Relaxed structures from a DFT study of gaseous W(NH2)2; name: diamidotungsten

They can include metastable forms and fragments. An ion may have rearranged or come apart. Learned potentials proposed many of the starting structures.

The neutral form of W(NH2)2 (4 H, 2 N and 1 W atoms, quintet), relaxed in ωB97X-D3(BJ):
7
pbc="F F F"
W 0.12 -0.017 -0.695
N 1.817 -0.412 0.24
H 2.439 0.286 0.629
H 2.072 -1.317 0.616
N -1.789 0.407 -0.402
H -2.509 -0.276 -0.203
H -2.15 1.328 -0.185

The cation of W(NH2)2 (4 H, 2 N and 1 W atoms, charge +1, quartet), relaxed in ωB97X-D3(BJ):
7
pbc="F F F"
W 0.104 0 -0.776
N 1.671 -0.327 0.219
H 2.58 -0.181 -0.223
H 1.785 -0.525 1.206
N -1.67 0.327 -0.228
H -2.431 0.181 -0.893
H -2.04 0.525 0.695

The anion of W(NH2)2 (4 H, 2 N and 1 W atoms, charge -1, quartet), relaxed in ωB97X-D3(BJ):
7
pbc="F F F"
W -0.002 0.023 -0.025
N 1.948 0.465 0.249
H 2.309 1.196 0.852
H 2.729 -0.018 -0.179
N -1.949 -0.458 -0.259
H -2.306 -1.211 -0.835
H -2.729 0.002 0.197
